Relaxed structures: amorphous Zr84Si11Sr5 oxide

A learned potential made each cell by melting and quenching, and DFT then relaxed it at 0 K.

A cell of the glass, with its volume free (O66Si4Sr2Zr28), relaxed in r2SCAN+rVV10:
100
Lattice="10.9181 0 0 0 10.9181 0 0 0 10.9181" pbc="T T T"
O 4.706 2.502 0.24
Zr 1.707 3.339 0.15
Zr 9.978 9.051 0.231
Zr 6.748 2.664 0.342
O 2.404 1.36 0.4
O 0.018 2.325 0.653
O 8.513 1.745 0.876
Zr 4.291 0.634 0.977
O 6.33 0.577 0.976
Sr 4.666 4.91 1.073
O 5.97 7.083 1.094
O 8.025 9.152 1.119
O 1.882 7.663 1.265
Zr 4.019 8.178 1.262
O 9.944 10.736 1.52
Zr 1.015 0.33 1.591
Zr 7.924 7.006 1.554
O 2.238 4.517 1.707
O 10.184 7.574 1.735
Zr 7.989 10.904 2.011
O 6.567 3.617 2.061
O 2.862 10.326 2.095
Si 0.716 7.83 2.431
O 8.499 5.349 2.479
O 3.916 6.595 2.814
O 4.959 9.021 2.9
O 4.497 1.176 3.013
O 0.626 9.38 2.992
O 1.074 1.738 3.068
O 7.359 7.766 3.443
Zr 2.39 5.334 3.64
O 7.035 0.78 3.748
O 1.024 6.949 3.737
Zr 7.626 4.239 3.809
Zr 3.567 10.313 4.043
Si 5.591 1.394 4.201
O 9.037 2.617 4.227
Zr 5.26 7.365 4.217
O 8.768 10.029 4.171
O 3.399 3.732 4.268
Zr 0.213 2.667 4.532
O 6.058 5.474 4.543
Si 8.123 8.549 4.633
O 0.669 4.664 4.707
O 6.003 2.847 4.751
Zr 0.131 9.692 5
O 1.912 10.518 4.996
O 9.549 7.907 5.053
O 4.908 0.375 5.303
O 10.542 0.806 5.341
O 4.055 8.689 5.254
Zr 8.474 0.928 5.402
O 8.728 5.114 5.35
O 3.568 6.123 5.405
O 6.834 8.592 5.627
Zr 4.652 4.289 5.68
Zr 10.294 6.059 5.814
O 0.951 8.368 6.341
O 0.978 2.644 6.458
O 7.046 0.253 6.676
Zr 5.525 9.679 6.881
Zr 3.059 7.742 6.975
O 8.874 2.14 7.113
O 9.567 10.353 7.057
O 3.46 3.577 7.209
O 5.929 3.592 7.284
O 4.971 7.589 7.418
O 10.674 4.837 7.474
O 3.615 9.803 7.53
Zr 10.85 1.366 7.648
O 9.863 7.185 7.608
Zr 1.609 4.077 7.929
O 2.253 6.088 8.017
O 1.044 10.704 8.057
Zr 7.676 3.522 8.209
Zr 10.857 8.845 8.177
O 8.003 5.44 8.292
Zr 7.968 0.006 8.51
O 6.493 9.588 8.648
O 2.078 8.414 8.838
Zr 4.626 2.945 8.891
O 3.94 1.096 8.995
O 0.958 2.524 9.052
O 6.937 1.748 9.219
Zr 9.748 5.846 9.231
Zr 2.71 10.45 9.239
Sr 6.316 7.04 9.337
O 9.183 9.43 9.38
O 9.654 1.103 9.474
O 3.093 4.075 9.738
O 6.166 4.144 9.881
O 0.018 7.554 9.909
O 9.006 3.603 10.034
Zr 1.959 6.699 9.995
O 0.691 5.014 10.066
O 8.529 6.821 10.57
O 3.852 6.853 10.602
Si 9.617 2.209 10.665
O 4.029 9.77 10.806
O 0.877 10.046 10.759

A cell of the glass, with its volume free (O67Si4SrZr29), relaxed in r2SCAN+rVV10:
101
Lattice="10.8163 0 0 0 10.8163 0 0 0 10.8163" pbc="T T T"
Zr 2.514 4.091 0.103
O 6.331 5.887 0.087
Zr 0.547 0.182 0.379
O 7.975 1.533 0.416
Zr 7.918 10.287 0.463
Zr 3.909 10.542 0.478
O 1.343 2.152 0.575
Zr 2.097 7.489 0.58
Zr 9.782 7.588 0.654
Zr 5.924 2.078 0.832
O 3.612 5.961 0.769
O 4.171 8.462 0.913
O 2.057 9.871 1.075
O 5.981 10.584 1.114
O 4.374 3.494 1.244
O 9.835 9.591 1.237
O 6.913 3.853 1.535
O 9.439 4.062 1.644
Zr 5.388 5.259 1.87
O 8.376 7.203 2.032
O 10.481 0.945 2.125
O 4.353 1.134 2.067
O 0.472 7.246 2.108
O 2.008 4.05 2.159
Zr 0.362 2.881 2.299
Si 4.25 8.227 2.543
O 7.852 10.314 2.644
O 5.494 7.232 2.701
O 2.772 7.566 2.825
Zr 3.437 2.661 3.071
O 6.695 2.148 3.292
Zr 8.193 3.868 3.33
O 4.263 9.629 3.328
Zr 9.83 10.148 3.326
Zr 5.995 10.806 3.37
O 6.711 5.278 3.506
Si 1.24 7.724 3.48
O 1.748 1.84 3.572
O 4.375 4.429 3.649
Zr 7.517 7.194 3.786
O 0.881 9.28 3.751
O 10.079 3.07 4.02
O 8.832 5.651 4.527
O 8.989 8.593 4.487
O 6.417 8.858 4.58
O 4.458 1.571 4.651
O 1.199 6.86 4.816
O 9.571 0.324 5.034
Sr 2.475 10.765 5.03
O 6.947 0.442 5.189
Si 4.41 4.972 5.17
O 4.481 6.595 5.219
Zr 6.218 2.267 5.433
O 8.047 3.24 5.443
Zr 10.097 2.195 5.835
O 2.984 4.575 5.83
Zr 7.886 9.611 5.856
O 5.602 4.232 6.015
O 1.136 1.763 6.44
Zr 8.516 5.153 6.44
Zr 2.395 6.437 6.374
O 7.343 7.278 6.407
Zr 5.34 7.83 6.733
O 3.176 8.329 6.827
O 10.055 3.895 7.044
O 5.904 9.781 7.014
O 3.224 0.078 7.379
O 9.299 0.958 7.501
O 6.635 2.071 7.532
O 9.582 6.355 7.644
O 4.552 6.058 7.73
O 8.786 9.202 7.747
O 0.502 9.852 7.668
O 4.169 2.386 7.752
O 1.324 6.089 7.896
Zr 2.236 1.859 8.073
Zr 5.445 3.993 8.189
O 7.253 5.169 8.182
Si 9.883 10.355 8.166
Zr 5.174 0.419 8.293
Zr 2.334 9.329 8.482
Zr 8.031 7.32 8.633
O 6.051 7.763 8.736
Zr 10.813 5.004 8.853
Zr 8.116 1.804 9.085
O 1.527 3.49 9.073
O 6.979 0.126 9.372
O 4.206 9.807 9.434
O 1.852 0.377 9.538
O 2.945 7.621 9.541
O 9.332 3.433 9.6
O 4.125 4.518 9.596
O 9.738 0.075 9.735
Zr 4.685 6.583 9.753
O 6.621 3.194 9.855
O 9.223 6.085 10.11
O 4.611 1.387 10.217
O 0.571 8.362 10.311
O 8.255 8.482 10.321
O 1.122 5.586 10.669
Zr 8.074 4.493 10.789

A cell of the glass, with its volume free (O66Si3Sr2Zr29), relaxed in r2SCAN+rVV10:
100
Lattice="10.919 0 0 0 10.919 0 0 0 10.919" pbc="T T T"
O 2.559 10.424 0.022
O 2.245 2.344 0.391
O 4.641 8.205 0.394
O 3.689 5.198 0.718
Zr 5.425 6.318 0.789
O 8.143 1.396 1.041
Zr 6.121 1.676 1.111
Si 9.253 2.579 1.128
O 0.524 5.275 1.106
Zr 9.396 6.054 1.052
O 10.641 1.793 1.238
O 7.418 5.543 1.276
O 8.847 7.964 1.273
Zr 3.138 9.102 1.609
O 4.118 1.164 1.659
Zr 3.629 3.225 1.822
O 2.11 7.476 1.76
O 5.729 3.477 2.17
O 9.025 3.668 2.329
O 5.372 6.278 2.773
O 2.254 10.544 2.781
O 6.15 0.641 2.911
Zr 1.315 6.04 2.903
O 10.132 6.393 2.982
O 2.628 4.5 3.078
Zr 7.1 4.72 3.24
O 4.492 9.128 3.188
Zr 9.038 8.249 3.279
O 10.722 9.279 3.284
Zr 4.144 0.292 3.695
O 7.305 9.28 3.714
O 3.599 2.284 3.837
O 7.531 6.683 3.796
O 9.428 0.688 3.922
O 0.804 1.848 3.942
Zr 9.828 2.724 4.182
O 0.364 4.304 4.233
Zr 5.881 7.761 4.236
Zr 0.696 10.758 4.188
O 7.609 2.573 4.265
Zr 7.457 0.364 4.455
Zr 2.11 3.247 4.747
O 1.318 6.701 4.826
O 5.963 4.474 5.035
O 8.799 4.645 5.016
O 9.562 7.621 5.217
O 4.433 6.681 5.326
O 2.652 10.66 5.303
O 5.39 0.22 5.41
Zr 10.533 5.852 5.43
Si 4.715 5.166 5.828
O 8.47 10.024 5.927
O 3.283 4.415 6.024
O 9.649 2.387 6.169
Zr 7.625 3.342 6.2
O 6.694 7.852 6.32
O 0.189 10.882 6.255
O 7.505 1.266 6.483
O 1.899 2.139 6.498
Zr 8.675 8.216 6.845
O 0.473 4.692 7.003
Zr 9.347 0.475 7.123
Sr 2.544 7.067 7.073
Zr 2.066 0.098 7.182
Zr 5.54 0.858 7.317
O 5.965 2.897 7.347
O 5.256 5.268 7.372
O 10.63 7.081 7.488
O 8.235 6.306 7.777
O 1.517 9.242 7.947
Zr 1.863 3.353 8.118
O 8.576 3.76 8.18
Zr 6.268 6.852 8.184
O 4.517 7.911 8.25
O 9.475 9.478 8.293
O 3.903 10.728 8.331
O 6.536 10.475 8.359
O 3.826 2.264 8.466
Zr 10 5.351 8.496
O 1.399 1.303 8.993
Zr 5.157 3.812 9.007
O 3.127 4.689 8.964
O 9.139 1.299 9.099
Zr 0.212 8.44 9.189
Si 8.381 2.709 9.418
O 0.603 4.236 9.49
Zr 5.12 9.336 9.475
O 1.758 7.156 9.632
O 6.807 8.203 9.617
O 6.834 2.563 9.82
O 5.92 5.528 9.837
O 9.995 6.633 10.066
Zr 3.649 1.171 10.259
Sr 8.281 10.031 10.479
Zr 1.943 5.469 10.559
O 10.783 9.908 10.588
O 5.462 0.168 10.704
O 9.141 3.497 10.674
Zr 0.807 0.727 10.87
O 4.7 2.859 10.857

A cell of the glass, with its volume free (O66Si4Sr2Zr28), relaxed in r2SCAN+rVV10:
100
Lattice="10.7962 0 0 0 10.7962 0 0 0 10.7962" pbc="T T T"
Zr 9.907 0.846 0.01
O 5.098 5.409 0.084
O 6.014 2.951 0.207
O 10.641 7.746 0.222
O 7.846 0.578 0.336
O 8.128 6.387 0.584
O 2.376 7.764 0.624
O 5.086 8.4 0.737
Zr 6.935 4.791 0.81
O 0.507 2.237 0.924
O 0.386 4.666 1.228
O 5.484 0.578 1.35
Zr 1.115 9.092 1.422
O 3.672 3.485 1.638
Zr 9.903 6.257 1.569
O 2.909 10.527 1.563
Zr 2.43 1.69 1.667
O 10.069 10.173 1.77
Sr 3.708 6.233 1.907
O 8.526 4.347 2.138
Zr 4.738 9.651 2.156
Zr 7.39 0.631 2.316
O 9.222 1.633 2.348
O 7.197 9.39 2.33
Zr 10.331 3.323 2.647
O 5.977 4.889 2.623
O 0.503 7.499 2.681
O 8.642 7.041 3.226
O 3.384 8.34 3.235
O 0.983 1.773 3.275
O 3.581 1.648 3.419
Zr 4.9 3.305 3.373
O 6.464 2.02 3.543
O 10.337 5.258 3.516
O 1.336 9.974 3.488
Zr 10.223 0.116 3.766
Zr 8.112 5.188 4.127
O 5.603 9.763 4.138
O 8.206 0.3 4.268
Zr 7.567 8.671 4.274
Si 2.377 9.023 4.284
Zr 10.536 7.104 4.525
O 9.162 3.263 4.577
O 3.826 4.544 4.563
O 6.455 6.866 4.641
O 9.627 9.021 4.575
Zr 2.308 1.236 4.972
O 6.56 4.016 5.165
Zr 7.64 2.137 5.298
O 1.524 8.08 5.264
O 3.158 10.017 5.337
O 1.544 3.025 5.498
O 0.458 0.669 5.591
O 9.016 6.124 5.704
Zr 5.316 5.68 5.755
O 0.677 5.79 5.836
O 4.275 1.597 5.976
Zr 5.288 10.312 6.016
Zr 2.313 4.766 6.179
O 3.517 6.502 6.272
O 7.209 9.356 6.273
O 6.55 1 6.607
O 9.101 1.342 6.681
Zr 0.144 2.244 7.042
Zr 2.559 8.244 7.167
O 3.901 3.975 7.294
Si 3.924 2.358 7.39
O 6.303 5.768 7.397
O 4.542 9.026 7.365
O 2.419 1.67 7.54
Zr 10.233 5.688 7.535
O 9.246 3.709 7.72
Zr 8.045 10.723 7.716
O 1.009 4.09 7.787
O 1.763 9.858 7.937
O 0.896 7.169 7.968
O 8.699 6.767 8.301
Si 7.245 6.185 8.616
O 7.494 1.912 8.826
O 4.746 2.173 8.785
O 0.322 1.735 9.025
Si 8.344 3.279 9.03
O 3.244 7.523 8.992
O 6.56 10.088 9.087
O 9.336 10.429 9.206
Zr 2.217 0.4 9.267
O 7.444 4.655 9.376
O 6.459 7.337 9.416
Zr 4.888 8.613 9.46
O 10.629 5.424 9.633
O 4.112 10.561 9.789
Zr 1.429 6.796 9.908
Zr 5.974 0.992 10.126
Zr 0.721 3.65 10.117
O 2.416 4.951 10.189
O 9.3 3.009 10.33
Zr 4.165 3.762 10.328
O 2.638 2.258 10.417
Sr 8.183 8.698 10.719
O 0.933 10.517 10.659

A cell of the glass, with its volume free (O67Si4SrZr29), relaxed in r2SCAN+rVV10:
101
Lattice="10.862 0 0 0 10.862 0 0 0 10.862" pbc="T T T"
O 3.076 7.307 0.041
Zr 6.411 8.458 0.031
Zr 5.038 0.411 0.065
Zr 1.668 1.712 0.138
O 3.688 4.99 0.143
O 0.46 7.402 0.187
Zr 1.438 5.544 0.324
O 6.965 10.705 0.265
O 3.612 1.859 0.838
O 5.818 2.879 0.838
Zr 9.732 8.601 0.777
O 4.674 9.307 0.787
Si 9.379 5.222 0.941
O 1.368 3.574 0.981
O 8.89 6.739 1.233
O 7.987 4.475 1.318
O 8.215 1.938 1.404
O 6.008 6.859 1.42
O 2.163 9.935 1.465
Si 7.182 3.128 1.736
O 9.663 10.456 1.686
O 7.652 8.847 1.835
Zr 4.078 6.187 1.89
O 0.675 1.389 1.957
O 10.536 5.052 2.09
Zr 7.754 0.074 2.153
O 5.286 0.478 2.23
O 2.059 6.25 2.18
O 0.138 8.44 2.526
Zr 4.434 2.476 2.618
Zr 3.912 9.766 2.697
O 4.495 4.477 2.821
Zr 7.532 6.983 2.87
Zr 0.587 10.417 2.857
Zr 0.706 3.266 2.97
O 6.534 3.043 3.231
O 4.134 7.881 3.225
Zr 0.404 6.664 3.53
O 2.552 2.462 3.604
O 2.436 10.692 3.862
O 7.313 0.311 4.117
O 9.942 2.966 4.067
O 7.249 5.459 4.118
O 9.313 7.042 4.071
O 1.274 4.836 4.245
O 5.005 9.881 4.525
O 4.863 1.565 4.557
O 6.897 7.962 4.576
O 10.493 10.585 4.577
O 4.385 5.95 4.837
Si 5.913 0.336 4.888
Zr 5.767 4.322 4.944
O 1.442 7.46 5.023
Zr 2.888 1.245 5.318
Zr 5.05 7.817 5.289
O 3.862 3.596 5.7
Zr 2.658 5.154 5.691
Zr 9.169 3.257 5.889
Zr 8.266 6.69 5.888
Si 10.531 0.427 6.013
O 0.89 1.573 6.008
O 9.791 5.292 6.06
O 7.227 3.604 6.166
O 2.802 10.06 6.346
O 9.224 1.265 6.396
O 6.033 0.398 6.519
O 6.314 6.147 6.453
Zr 1.63 8.426 6.753
O 3.021 6.832 6.967
O 8.223 8.482 6.993
O 5.122 8.773 7.036
O 1.386 4.395 7.12
O 0.083 10.101 7.089
O 3.048 1.453 7.365
Zr 6.82 9.821 7.637
O 0.011 7.516 7.714
O 10.047 3.402 7.872
Zr 1.324 2.543 7.978
Zr 10.539 5.409 8.114
O 8.523 6.019 8.091
Zr 3.801 10.533 8.12
O 4.519 4.87 8.385
Zr 6.604 5.511 8.42
Zr 9.676 9.116 8.486
O 8.405 10.673 8.526
O 2.689 8.682 8.637
Zr 3.548 6.547 8.999
O 4.997 1.505 9.237
O 1.621 5.79 9.184
O 5.527 9.831 9.27
O 6.696 3.828 9.408
O 0.334 1.621 9.496
Sr 8.648 2.019 9.518
O 2.568 2.962 9.498
O 5.715 7.02 9.489
Zr 4.639 3.413 9.893
O 2.864 10.86 9.946
O 8.359 8.418 10.018
O 10.849 9.619 10.107
O 10.108 4.965 10.377
Zr 1.933 8.948 10.577

A cell of the glass, with its volume free (O66Si4Sr2Zr28), relaxed in r2SCAN+rVV10:
100
Lattice="10.9464 0 0 0 10.9464 0 0 0 10.9464" pbc="T T T"
Zr 0.589 7.988 0.079
O 8.434 2.031 0.173
Zr 7.817 8.677 0.612
Sr 0.152 0.872 0.676
Zr 5.288 5.94 0.814
Zr 7.37 3.542 0.974
O 5.907 1.868 1.093
Zr 10.816 4.662 1.097
O 2.479 7.72 1.077
Zr 3.692 1.253 1.284
O 7.14 10.548 1.298
O 6.431 7.388 1.402
O 10.721 9.427 1.425
O 8.87 4.793 1.54
O 4.123 9.961 1.734
O 3.781 5.477 2.014
O 3.426 2.998 2.335
O 6.156 4.687 2.262
O 0.115 7.074 2.255
O 1.983 0.911 2.373
O 8.678 8.224 2.446
O 10.709 2.538 2.635
O 1.29 4.67 2.609
Si 10.255 8.447 2.649
Zr 2.205 6.535 2.745
Zr 6.695 0.774 2.817
O 7.566 2.635 2.895
Si 4.351 9.332 3.232
Sr 7.777 6.18 3.427
O 4.137 7.726 3.394
O 4.808 1.129 3.468
Zr 1.673 2.572 3.459
Zr 4.584 4.27 3.501
O 5.98 9.509 3.558
O 8.514 0.451 3.719
Zr 9.232 2.561 4.006
O 10.48 8.872 4.214
O 9.438 4.556 4.428
O 1.807 7.638 4.431
O 3.338 5.599 4.531
O 3.625 9.872 4.595
O 6.135 4.866 4.893
O 3.622 3.084 4.965
O 1.954 1.153 5.2
O 7.903 8.965 5.218
Si 6.391 9.451 5.167
Zr 9.375 10.431 5.25
Zr 3.923 0.925 5.307
O 10.279 1.353 5.307
O 0.888 3.497 5.339
Zr 3.612 7.461 5.518
O 6.118 0.063 5.562
O 7.606 2.764 5.739
Zr 0.467 7.907 5.941
Si 6.974 4.253 6.14
O 5.455 8.452 6.11
Zr 2.589 4.42 6.238
Zr 10.235 4.855 6.222
O 1.13 5.859 6.235
O 8.149 5.25 6.662
O 10.881 9.788 6.705
Zr 0.694 1.739 6.839
O 2.256 8.295 6.834
O 8.504 0.185 6.926
O 9.987 6.861 7.004
O 3.877 5.921 7.08
Zr 6.717 1.405 7.163
O 4.632 1.494 7.16
O 10.262 3.266 7.427
O 6.003 3.898 7.397
O 2.134 3.038 7.635
O 2.158 0.504 7.875
O 8.09 8.639 8.069
Zr 6.035 8.77 8.326
Zr 1.951 9.587 8.378
O 6.381 10.738 8.421
O 6.539 6.701 8.529
Zr 9.472 10.12 8.484
Zr 8.578 6.604 8.578
O 10.509 1.011 8.7
Zr 5.055 5.21 8.683
O 3.942 9.06 8.731
O 7.499 2.022 8.898
Zr 3.399 1.884 9.031
O 0.125 8.834 9.119
Zr 9.437 2.843 9.318
O 8.934 4.773 9.343
O 4.031 3.71 9.402
O 4.331 6.787 10.171
O 8.562 10.321 10.238
O 4.634 0.647 10.269
Zr 6.785 0.605 10.403
O 9.048 7.526 10.435
O 6.045 9.068 10.363
O 2.081 9.555 10.427
O 6.256 4.676 10.54
O 2.376 1.687 10.745
O 10.829 3.182 10.747
O 0.577 6.05 10.785
Zr 3.93 8.776 10.814
